Relaxed structures from a DFT study of a vacancy of Ga next to interstitial H in GaP (F-43m)

They can include metastable forms and reference structures, such as a clean host or a free molecule. Learned potentials proposed many of the starting structures, and made any amorphous part.

A periodic cell (Ga127HP128, net moment 2 μB), relaxed in HSE06:
256
Lattice="-10.93 10.93 10.93 10.93 -10.93 10.93 10.93 10.93 -10.93" pbc="T T T"
Ga 10.928 8.195 -8.197
Ga 8.198 10.932 -8.196
P 6.835 6.847 -6.814
P 9.56 9.561 -6.829
P 6.828 12.293 -6.828
Ga 5.466 5.471 -5.461
Ga 10.928 5.465 -5.465
Ga 13.661 8.195 -5.465
Ga 5.463 16.392 -5.463
Ga 8.193 8.227 -5.422
Ga 5.49 10.927 -5.423
P 6.831 4.099 -4.098
P 12.295 4.099 -4.1
P 17.76 4.098 -4.099
P 4.1 6.834 -4.095
P 9.562 6.828 -4.098
P 12.293 9.561 -4.097
P 6.827 15.024 -4.095
P 6.847 9.585 -4.033
H 8.849 11.58 -3.384
Ga 5.465 2.732 -2.734
Ga 10.928 2.733 -2.732
Ga 16.391 2.735 -2.733
Ga 2.733 5.466 -2.731
Ga 8.192 5.468 -2.728
Ga 13.652 5.473 -2.735
Ga 5.473 8.209 -2.724
Ga 10.889 8.225 -2.731
Ga 2.735 10.925 -2.729
Ga 5.497 13.614 -2.725
Ga 2.741 16.383 -2.734
P 12.295 1.366 -1.366
P 17.758 1.367 -1.366
P 4.097 4.097 -1.367
P 9.562 4.099 -1.367
P 15.021 4.104 -1.367
P 6.823 6.825 -1.36
P 12.279 6.846 -1.37
P 4.091 9.557 -1.358
P 9.504 9.579 -1.379
P 6.862 12.214 -1.399
P 1.366 12.295 -1.367
P 4.115 15.01 -1.372
P 1.372 17.753 -1.367
Ga 10.932 0 0.003
Ga 16.394 0 0.001
Ga 2.733 2.731 -0.003
Ga 8.198 2.732 -0.001
Ga 13.659 2.734 0
Ga 5.462 5.461 0.002
Ga 10.925 5.471 -0.002
Ga 16.391 5.466 -0.001
Ga 2.728 8.195 0.002
Ga 8.186 8.207 -0.008
Ga 13.653 8.201 -0.004
Ga -0.001 10.931 -0.001
Ga 5.478 10.927 -0.015
Ga 10.889 10.929 -0.025
Ga 8.188 13.613 -0.034
Ga 2.738 13.658 -0.002
Ga 0.001 16.392 0
Ga 5.468 16.384 -0.004
Ga 2.734 19.123 -0.001
P 6.835 15.009 1.349
P 12.301 -1.366 1.372
P 17.762 -1.365 1.369
P 4.105 1.366 1.359
P 9.563 1.365 1.366
P 15.027 1.367 1.366
P 1.368 4.101 1.361
P 6.831 4.097 1.366
P 12.293 4.102 1.364
P 17.758 4.099 1.366
P 4.096 6.83 1.368
P 9.559 6.834 1.364
P 15.023 6.834 1.363
P 1.363 9.564 1.367
P 6.822 9.558 1.373
P 12.28 9.568 1.352
P -1.368 12.296 1.367
P 4.101 12.291 1.362
P 9.561 12.296 1.369
P 1.369 15.026 1.364
P -1.366 17.76 1.366
P 4.101 17.755 1.363
P 1.367 20.491 1.366
Ga 10.931 -2.733 2.734
Ga 16.398 -2.729 2.742
Ga 2.744 -0.003 2.72
Ga 8.197 -0.002 2.732
Ga 13.669 0.002 2.742
Ga 0.002 2.735 2.723
Ga 5.467 2.731 2.731
Ga 10.929 2.733 2.732
Ga 16.392 2.731 2.734
Ga 2.732 5.465 2.732
Ga 8.195 5.466 2.732
Ga 13.66 5.466 2.731
Ga -0.002 8.2 2.732
Ga 5.462 8.195 2.736
Ga 10.925 8.199 2.727
Ga 2.733 10.928 2.73
Ga 8.193 10.925 2.729
Ga 0 13.662 2.731
Ga 5.466 13.658 2.725
Ga -2.731 16.404 2.743
Ga 2.733 16.393 2.731
P 12.298 -4.097 4.101
P 4.099 -1.369 4.097
P 9.563 -1.368 4.098
P 15.042 -1.362 4.114
P 1.384 1.373 4.08
P 6.831 1.365 4.099
P 12.295 1.367 4.099
P -1.361 4.116 4.081
P 4.103 4.101 4.096
P 9.563 4.099 4.098
P 15.026 4.099 4.098
P 1.368 6.835 4.096
P 6.831 6.831 4.101
P 12.293 6.833 4.096
P -1.369 9.564 4.099
P 4.097 9.564 4.101
P 9.563 9.564 4.098
P -4.1 12.296 4.099
P 1.366 12.296 4.098
P 6.831 12.295 4.098
P -1.366 15.029 4.099
P 4.1 15.026 4.095
P 1.366 17.759 4.098
Ga 0.038 -0.017 5.426
Ga -2.75 2.769 5.428
Ga 10.93 -5.465 5.465
Ga 8.197 -2.737 5.461
Ga 13.667 -2.731 5.469
Ga 5.465 -0.002 5.464
Ga 10.93 -0.001 5.465
Ga 2.741 2.735 5.462
Ga 8.197 2.732 5.465
Ga 13.662 2.731 5.466
Ga 0.002 5.474 5.462
Ga 5.467 5.466 5.466
Ga 10.929 5.465 5.464
Ga -2.735 8.197 5.464
Ga 2.732 8.2 5.466
Ga 8.198 8.198 5.465
Ga 13.66 8.196 5.463
Ga 0 10.93 5.464
Ga 5.465 10.931 5.465
Ga 10.929 10.929 5.464
Ga -2.734 13.663 5.466
Ga 2.733 13.662 5.464
Ga 8.196 13.661 5.464
Ga 5.464 16.392 5.462
P -1.266 1.464 6.731
P 12.296 -6.831 6.831
P 4.098 -4.1 6.83
P 9.562 -4.1 6.831
P 6.83 -1.369 6.829
P 12.296 -1.366 6.831
P 4.1 1.366 6.831
P 9.563 1.367 6.83
P 15.025 1.366 6.833
P 1.383 4.116 6.825
P 6.831 4.098 6.832
P 12.295 4.098 6.83
P -1.367 6.832 6.831
P 4.104 6.837 6.831
P 9.563 6.83 6.832
P 15.028 6.83 6.83
P -4.101 9.563 6.83
P 1.365 9.564 6.833
P 6.833 9.566 6.831
P -6.833 12.295 6.831
P -1.366 12.296 6.83
P 4.097 12.296 6.832
Ga 10.929 -8.197 8.197
Ga 8.195 -5.465 8.197
Ga 5.463 -2.732 8.197
Ga 10.929 -2.732 8.196
Ga 2.73 0.002 8.195
Ga 8.196 0.001 8.196
Ga 5.465 2.733 8.199
Ga 10.93 2.731 8.198
Ga 0.036 2.77 8.214
Ga -2.731 5.461 8.195
Ga 2.743 5.476 8.2
Ga 8.197 5.465 8.199
Ga -5.465 8.195 8.197
Ga 0 8.197 8.199
Ga 5.468 8.201 8.199
Ga 10.933 8.193 8.197
Ga -8.198 10.928 8.197
Ga -2.732 10.929 8.196
Ga 2.732 10.93 8.198
Ga 8.198 10.931 8.198
P 9.561 -6.832 9.563
P 6.829 -4.099 9.563
P 12.293 -4.099 9.563
P 4.096 -1.365 9.562
P 9.563 -1.364 9.561
P 1.363 1.363 9.566
P 6.83 1.367 9.566
P -1.371 4.094 9.566
P 4.098 4.099 9.566
P 9.563 4.098 9.564
P -4.098 6.827 9.562
P 1.366 6.831 9.566
P 6.831 6.832 9.565
P -6.831 9.562 9.563
P -1.366 9.563 9.565
P 4.098 9.564 9.565
P 9.564 9.561 9.564
P -9.565 12.294 9.563
P -4.097 12.296 9.561
Ga 8.195 -8.197 10.929
Ga 10.928 -5.464 10.927
Ga 8.195 -2.729 10.926
Ga 5.463 0 10.93
Ga 2.731 2.732 10.932
Ga 8.197 2.735 10.934
Ga -0.003 5.462 10.931
Ga 5.465 5.467 10.934
Ga -2.733 8.195 10.929
Ga 2.733 8.198 10.933
Ga 8.197 8.198 10.931
Ga -10.93 10.928 10.929
Ga -5.461 10.928 10.925
P 9.563 -9.564 12.294
P 9.563 -4.093 12.29
P 6.829 -1.366 12.296
P 4.098 1.367 12.297
P 1.366 4.099 12.298
P 6.831 4.104 12.303
P -1.366 6.83 12.296
P 4.101 6.834 12.301
P -4.099 9.562 12.295
Ga 8.194 -5.454 13.651
Ga 5.461 -2.732 13.661
Ga 2.723 0.002 13.655
Ga 8.195 0 13.662
Ga -0.002 2.731 13.662
Ga 5.464 2.734 13.665
Ga -2.732 5.453 13.652
Ga 2.733 5.466 13.664
Ga -5.465 8.193 13.66
P 6.828 -4.099 15.028
P 4.092 -1.366 15.024
P 1.365 1.367 15.029
P -1.366 4.098 15.028
P 4.1 4.102 15.031
P -4.099 6.823 15.022
Ga 5.461 0 16.392
Ga 2.732 2.733 16.395
P 1.365 -1.367 17.761
P -1.366 1.367 17.761

A periodic cell (Ga127HP128, charge -1, net moment 1 μB), relaxed in HSE06:
256
Lattice="-10.93 10.93 10.93 10.93 -10.93 10.93 10.93 10.93 -10.93" pbc="T T T"
Ga 10.928 8.199 -8.196
Ga 8.196 10.93 -8.195
P 6.825 6.832 -6.822
P 12.297 6.832 -6.832
P 9.562 9.562 -6.829
P 6.829 12.294 -6.829
Ga 10.928 5.47 -5.463
Ga 8.187 8.205 -5.455
Ga 5.466 10.931 -5.45
Ga 5.447 5.483 -5.44
P 6.828 4.102 -4.096
P 12.295 4.104 -4.095
P 4.093 6.836 -4.066
P 9.563 6.833 -4.099
P 6.824 9.559 -4.088
P 4.093 12.278 -4.078
Ga 5.456 2.739 -2.73
Ga 10.929 2.734 -2.731
Ga 16.396 2.732 -2.734
Ga 8.191 5.474 -2.73
Ga 13.663 5.468 -2.729
Ga 10.926 8.2 -2.73
Ga 5.403 8.266 -2.674
Ga 2.81 10.843 -2.656
Ga 8.189 10.933 -2.737
Ga 5.468 13.652 -2.736
Ga 2.734 16.39 -2.731
P 6.83 1.367 -1.367
P 12.296 1.365 -1.366
P 4.084 4.102 -1.384
P 9.563 4.1 -1.367
P 15.029 4.098 -1.365
P 6.827 6.846 -1.384
P 12.296 6.832 -1.364
P 9.56 9.565 -1.367
P 1.385 12.281 -1.375
P 6.841 12.306 -1.366
P 4.099 15.023 -1.366
P 1.365 17.76 -1.367
P 1.486 6.911 -1.221
P 4.018 9.444 -1.221
Ga 5.431 10.888 -0.086
Ga 0.001 0.004 -0.002
Ga 5.468 0 0.002
Ga 10.932 -0.002 0.003
Ga 16.392 -0.003 0.001
Ga 2.736 2.742 -0.001
Ga 8.199 2.73 -0.001
Ga 13.664 2.73 0.002
Ga 19.125 2.73 -0.005
Ga 5.467 5.462 -0.041
Ga 10.93 5.462 0.002
Ga 8.188 8.194 -0.001
Ga 10.926 10.929 -0.002
Ga 2.73 13.652 0.002
Ga 5.464 16.39 -0.002
H 2.082 8.848 0.612
P 1.344 4.097 1.345
P 6.833 9.586 1.345
P 4.119 12.291 1.345
P 1.365 -1.366 1.366
P 6.835 -1.367 1.37
P 12.296 -1.367 1.371
P 17.758 -1.368 1.369
P 4.098 1.365 1.364
P 9.565 1.365 1.37
P 15.027 1.363 1.37
P 20.489 1.363 1.365
P 6.83 4.1 1.36
P 12.297 4.095 1.37
P 17.759 4.095 1.366
P 4.148 6.781 1.389
P 9.565 6.831 1.364
P 1.366 15.03 1.364
P -1.369 17.761 1.368
P 1.279 9.651 1.456
Ga 5.47 -2.735 2.736
Ga 10.934 -2.735 2.743
Ga 16.391 -2.729 2.743
Ga 2.734 0 2.732
Ga 8.204 -0.004 2.741
Ga 13.665 -0.004 2.743
Ga 0.001 2.734 2.722
Ga 5.465 2.734 2.726
Ga 10.934 2.725 2.741
Ga 16.395 2.731 2.735
Ga 2.704 5.461 2.703
Ga 8.196 5.465 2.726
Ga 13.665 5.46 2.736
Ga -0.039 8.173 2.744
Ga 5.468 8.226 2.703
Ga 10.93 8.195 2.732
Ga 8.195 10.929 2.722
Ga 2.756 10.969 2.744
Ga -0.004 13.671 2.732
Ga 5.464 13.658 2.721
Ga -2.74 16.401 2.739
Ga 2.732 16.394 2.732
P 6.838 -4.097 4.105
P 12.298 -4.097 4.11
P 4.1 -1.367 4.099
P 9.571 -1.366 4.111
P 15.027 -1.368 4.11
P 1.365 1.366 4.095
P 6.832 1.368 4.098
P 12.296 1.359 4.111
P -1.367 4.097 4.094
P 4.094 4.104 4.086
P 9.562 4.098 4.098
P 15.027 4.092 4.105
P 1.362 6.83 4.094
P 6.825 6.836 4.086
P 12.297 6.83 4.099
P -1.38 9.565 4.106
P 4.1 9.568 4.094
P 9.564 9.565 4.095
P -4.103 12.3 4.101
P 1.365 12.31 4.106
P 6.833 12.297 4.094
P -1.37 15.033 4.101
P 4.101 15.028 4.095
Ga 10.929 -5.466 5.48
Ga 2.733 -2.733 5.466
Ga 8.214 -2.74 5.481
Ga 13.665 -2.735 5.495
Ga 0 0.001 5.463
Ga 5.469 -0.002 5.466
Ga 10.952 -0.022 5.496
Ga -2.732 2.733 5.463
Ga 2.731 2.733 5.458
Ga 8.203 2.727 5.468
Ga 13.67 2.716 5.481
Ga -5.464 5.463 5.463
Ga -0.002 5.462 5.461
Ga 5.462 5.468 5.453
Ga 10.932 5.461 5.466
Ga -2.742 8.197 5.469
Ga 2.731 8.198 5.455
Ga 8.197 8.199 5.458
Ga -0.002 10.932 5.463
Ga 5.468 10.932 5.461
Ga -2.738 13.668 5.469
Ga 2.733 13.672 5.47
P 6.83 -6.832 6.83
P 12.301 -6.824 6.841
P 4.1 -4.099 6.832
P 1.366 -1.366 6.831
P 6.835 -1.367 6.832
P -1.364 1.367 6.829
P 4.1 1.368 6.828
P 9.568 1.361 6.835
P -4.099 4.1 6.83
P 1.367 4.099 6.829
P 6.829 4.1 6.825
P 12.297 4.095 6.832
P -6.831 6.829 6.832
P -1.367 6.832 6.829
P 4.098 6.832 6.825
P 9.562 6.83 6.828
P -4.104 9.565 6.835
P 1.366 9.564 6.827
P 6.831 9.563 6.829
P -1.368 12.298 6.831
P 4.098 12.297 6.829
P 9.563 12.294 6.829
P 9.581 -4.093 6.852
P 12.309 -1.379 6.871
Ga 10.927 -8.189 8.193
Ga 8.208 -5.468 8.194
Ga 5.47 -2.734 8.199
Ga 2.732 0.001 8.196
Ga 8.211 -0.013 8.203
Ga 0 2.733 8.196
Ga 5.467 2.732 8.196
Ga 10.943 2.719 8.203
Ga -2.732 5.464 8.196
Ga 2.733 5.465 8.194
Ga 8.198 5.462 8.196
Ga -5.468 8.196 8.201
Ga 0 8.197 8.195
Ga 5.464 8.197 8.194
Ga 10.929 8.197 8.196
Ga -8.2 10.934 8.2
Ga -2.734 10.931 8.199
Ga 2.733 10.93 8.195
Ga 8.197 10.93 8.196
Ga 13.594 -5.403 8.255
Ga 11.017 -2.81 8.274
P 12.295 -9.56 9.563
P 9.554 -6.841 9.564
P 6.837 -4.099 9.564
P 4.1 -1.365 9.563
P 9.579 -1.386 9.555
P 1.367 1.367 9.564
P 6.835 1.364 9.561
P -1.361 4.104 9.564
P 4.1 4.099 9.562
P 9.566 4.095 9.561
P -4.098 6.831 9.565
P 1.368 6.833 9.563
P 6.83 6.83 9.562
P -6.832 9.564 9.566
P -1.365 9.563 9.564
P 4.097 9.561 9.563
P 9.563 9.563 9.564
P 6.826 12.29 9.564
Ga 10.972 -5.431 10.844
Ga 5.47 -5.464 10.928
Ga 2.733 -2.732 10.931
Ga 8.208 -2.73 10.932
Ga 5.466 0.003 10.93
Ga 10.903 0.027 10.905
Ga -2.73 2.734 10.925
Ga 2.731 2.735 10.931
Ga 8.189 2.741 10.93
Ga 0.003 5.468 10.931
Ga 5.46 5.47 10.932
Ga 10.927 5.464 10.93
Ga -8.198 8.197 10.931
Ga -2.73 8.195 10.932
Ga 2.731 8.198 10.933
Ga 8.195 8.199 10.931
P 4.099 -4.101 12.297
P 9.569 -4.119 12.275
P 1.366 -1.365 12.296
P 6.83 -1.366 12.294
P -1.363 1.37 12.295
P 4.099 1.369 12.298
P 9.552 1.378 12.298
P -4.095 4.101 12.296
P 1.368 4.102 12.299
P 6.825 4.105 12.299
P -6.829 6.831 12.297
P -1.363 6.833 12.3
P 4.096 6.834 12.301
Ga 8.202 -5.464 13.651
Ga 5.465 -2.732 13.662
Ga 2.731 0.002 13.664
Ga 8.189 0.004 13.662
Ga 0 2.734 13.664
Ga 5.459 2.74 13.669
Ga -2.731 5.464 13.665
Ga 2.729 5.469 13.673
P 6.832 -4.101 15.025
P 4.098 -1.367 15.028
P 1.368 1.368 15.031
P -1.365 4.1 15.031
P 4.098 4.105 15.038
Ga 2.732 -2.734 16.396
Ga -0.001 0 16.393
Ga 5.46 0.002 16.397
Ga -2.733 2.732 16.393
Ga 2.725 2.742 16.404
Ga -5.463 5.464 16.393
P 1.366 -1.366 17.761
P 4.096 1.367 17.761

A periodic cell (Ga127HP128, charge -2), relaxed in HSE06:
256
Lattice="-10.93 10.93 10.93 10.93 -10.93 10.93 10.93 10.93 -10.93" pbc="T T T"
Ga 10.935 8.203 -8.2
Ga 8.201 10.93 -8.197
P 6.831 6.826 -6.823
P 12.296 6.834 -6.833
P 9.563 9.563 -6.83
P 6.831 12.295 -6.831
Ga 10.931 5.471 -5.454
Ga 8.208 8.187 -5.454
Ga 5.47 10.923 -5.459
Ga 5.486 5.444 -5.437
P 6.839 4.091 -4.067
P 4.105 6.824 -4.092
P 9.556 6.82 -4.088
P 6.831 9.555 -4.094
P 4.102 12.294 -4.095
Ga 5.536 2.662 -2.662
Ga 16.387 2.736 -2.731
Ga 10.861 2.819 -2.686
Ga 2.761 5.444 -2.712
Ga 8.267 5.394 -2.662
Ga 13.648 5.471 -2.739
Ga 5.486 8.169 -2.712
Ga 10.931 8.186 -2.738
Ga 2.738 10.923 -2.728
Ga 8.201 10.921 -2.731
Ga 5.467 13.661 -2.73
P 1.375 1.368 -1.367
P 12.281 1.387 -1.385
P 17.759 1.368 -1.366
P 4.13 4.091 -1.359
P 15.019 4.1 -1.368
P 1.375 6.826 -1.366
P 6.838 6.799 -1.359
P 12.296 6.834 -1.364
P 4.103 9.555 -1.366
P 9.562 9.555 -1.367
P 1.367 12.295 -1.367
P 6.832 12.293 -1.365
P 4.098 15.03 -1.367
P 6.945 1.467 -1.252
P 9.463 3.984 -1.252
Ga 10.861 5.419 -0.087
Ga 0.008 0.004 -0.004
Ga 16.391 0 0.001
Ga 2.762 2.734 -0.002
Ga 13.642 2.731 0.001
Ga 0.009 5.463 0.003
Ga 16.387 5.463 -0.004
Ga 2.743 8.187 0.01
Ga 8.196 8.168 -0.002
Ga 13.656 8.196 -0.009
Ga 0 10.93 0.003
Ga 5.466 10.921 0.003
Ga 10.926 10.921 -0.004
Ga 2.733 13.663 0.001
Ga 5.536 5.394 0.07
H 8.823 2.107 0.626
P 6.945 3.984 1.265
P 12.281 4.117 1.345
P 1.371 -1.362 1.365
P 17.761 -1.367 1.367
P 9.642 1.288 1.444
P -1.364 1.367 1.365
P 4.124 1.373 1.36
P 15.026 1.368 1.364
P 1.375 4.099 1.365
P 17.759 4.098 1.364
P -1.365 6.832 1.366
P 4.11 6.82 1.359
P 9.557 6.805 1.36
P 1.367 9.563 1.366
P 6.831 9.555 1.365
P 12.292 9.559 1.365
P -1.367 12.297 1.369
P 4.098 12.295 1.366
P 9.563 12.293 1.365
P 1.365 15.029 1.367
P -1.366 17.762 1.368
Ga 5.469 -2.718 2.718
Ga 10.93 -2.733 2.733
Ga 16.4 -2.738 2.74
Ga 2.754 0.021 2.711
Ga 8.165 -0.014 2.747
Ga 13.662 0 2.733
Ga 0.008 2.737 2.729
Ga 16.391 2.731 2.732
Ga 5.511 2.819 2.663
Ga 10.944 2.765 2.747
Ga 8.111 5.419 2.663
Ga 2.743 5.471 2.734
Ga 13.648 5.46 2.718
Ga -0.003 8.203 2.738
Ga 5.459 8.187 2.734
Ga 10.909 8.175 2.711
Ga -2.737 10.934 2.741
Ga 2.727 10.932 2.738
Ga 8.193 10.921 2.729
Ga -0.004 13.667 2.741
Ga 5.465 13.663 2.73
Ga -2.729 16.393 2.741
Ga 2.733 16.399 2.731
P 6.83 -4.094 4.094
P 12.298 -4.099 4.101
P 4.1 -1.36 4.092
P 9.56 -1.371 4.103
P 15.029 -1.369 4.101
P 1.371 1.367 4.094
P 6.813 1.387 4.084
P 12.301 1.37 4.103
P -1.366 4.099 4.097
P 4.096 4.096 4.098
P 9.542 4.117 4.084
P 15.024 4.1 4.094
P 1.364 6.834 4.099
P 6.834 6.834 4.098
P 12.29 6.829 4.092
P -1.367 9.568 4.104
P 4.096 9.566 4.099
P 9.563 9.559 4.094
P -4.099 12.298 4.107
P 1.362 12.297 4.103
P 6.831 12.295 4.097
P -1.368 15.029 4.107
P 4.101 15.029 4.095
Ga 8.198 2.731 5.445
Ga 5.464 -5.46 5.461
Ga 10.937 -5.47 5.471
Ga 2.736 -2.726 5.458
Ga 8.199 -2.736 5.469
Ga 13.671 -2.742 5.474
Ga 0.005 0.002 5.459
Ga 5.469 0.014 5.451
Ga 10.93 0 5.465
Ga -2.732 2.733 5.465
Ga 2.734 2.742 5.459
Ga 13.666 2.731 5.469
Ga -0.002 5.47 5.466
Ga 5.459 5.471 5.451
Ga 10.915 5.46 5.45
Ga 16.39 5.465 5.461
Ga -2.742 8.204 5.467
Ga 2.725 8.204 5.469
Ga 8.188 8.196 5.459
Ga 13.655 8.193 5.458
Ga -5.471 10.928 5.476
Ga 5.46 10.931 5.466
Ga 10.927 10.924 5.459
Ga -0.021 10.951 5.487
Ga -2.734 13.664 5.494
Ga 2.726 13.672 5.467
P 6.83 -6.83 6.831
P 12.305 -6.832 6.836
P 4.099 -4.096 6.828
P 9.566 -4.102 6.835
P 1.366 -1.364 6.828
P 6.83 -1.362 6.827
P 12.298 -1.369 6.831
P -1.366 1.365 6.83
P 4.097 1.369 6.828
P 9.562 1.368 6.828
P -4.1 4.1 6.831
P 1.362 4.099 6.833
P 6.83 4.1 6.822
P 12.292 4.1 6.826
P -1.369 6.834 6.829
P 4.096 6.834 6.832
P 9.561 6.833 6.828
P 15.026 6.83 6.828
P -4.096 9.564 6.829
P 1.36 9.57 6.833
P 6.83 9.568 6.833
P 12.294 9.563 6.828
P -6.82 12.303 6.842
P 4.096 12.299 6.829
P 1.366 15.026 6.829
P -1.373 12.303 6.857
Ga 10.939 -8.201 8.199
Ga 8.198 -5.468 8.2
Ga 5.464 -2.729 8.193
Ga 10.937 -2.738 8.202
Ga 2.733 0.001 8.193
Ga 8.199 0 8.194
Ga -0.002 2.734 8.198
Ga 5.466 2.736 8.19
Ga 10.93 2.731 8.194
Ga -2.736 5.473 8.199
Ga 2.729 5.47 8.197
Ga 8.194 5.463 8.19
Ga 13.659 5.465 8.193
Ga -5.471 8.211 8.191
Ga -0.015 8.212 8.202
Ga 5.46 8.201 8.197
Ga 10.928 8.196 8.193
Ga -8.187 10.928 8.192
Ga 2.718 10.944 8.202
Ga 8.196 10.932 8.198
Ga -2.819 10.999 8.243
P -1.388 9.578 9.545
P 9.567 -6.832 9.565
P 6.83 -4.098 9.563
P 4.101 -1.362 9.563
P 9.565 -1.367 9.563
P 1.364 1.366 9.564
P 6.832 1.368 9.561
P -1.369 4.101 9.564
P 4.098 4.1 9.562
P 9.561 4.098 9.561
P -4.1 6.84 9.562
P 1.362 6.836 9.562
P 6.83 6.832 9.562
P 12.292 6.829 9.563
P -6.834 9.564 9.566
P 4.094 9.568 9.562
P 9.564 9.565 9.564
Ga -5.419 10.999 10.843
Ga 8.199 -8.198 10.93
Ga 8.197 -2.733 10.931
Ga 5.465 0.002 10.929
Ga -2.732 2.731 10.93
Ga 2.733 2.731 10.929
Ga 8.198 2.732 10.931
Ga -5.464 5.473 10.926
Ga 0 5.468 10.931
Ga 5.467 5.462 10.931
Ga 10.928 5.464 10.929
Ga -8.196 8.203 10.921
Ga -2.732 8.217 10.931
Ga 2.736 8.194 10.931
Ga 8.198 8.197 10.929
Ga 0.014 10.915 10.897
P 4.096 -4.097 12.293
P 6.831 -1.365 12.297
P 4.098 1.366 12.298
P -4.098 4.101 12.294
P 1.367 4.099 12.297
P 6.832 4.098 12.299
P -6.833 6.834 12.293
P -1.368 6.834 12.294
P 4.102 6.828 12.298
P -4.117 9.579 12.275
P 1.371 9.559 12.293
Ga 8.196 -5.466 13.66
Ga 5.46 -2.733 13.661
Ga 2.727 -0.006 13.66
Ga 0 2.729 13.663
Ga 5.466 2.729 13.671
Ga -2.731 5.468 13.662
Ga 2.738 5.46 13.67
P 6.83 -4.101 15.025
P 4.096 -1.367 15.027
P 1.367 1.367 15.03
P -1.365 4.099 15.029
P 4.103 4.098 15.037
Ga -2.733 2.731 16.395
Ga 2.743 2.722 16.406
P -1.365 1.366 17.76
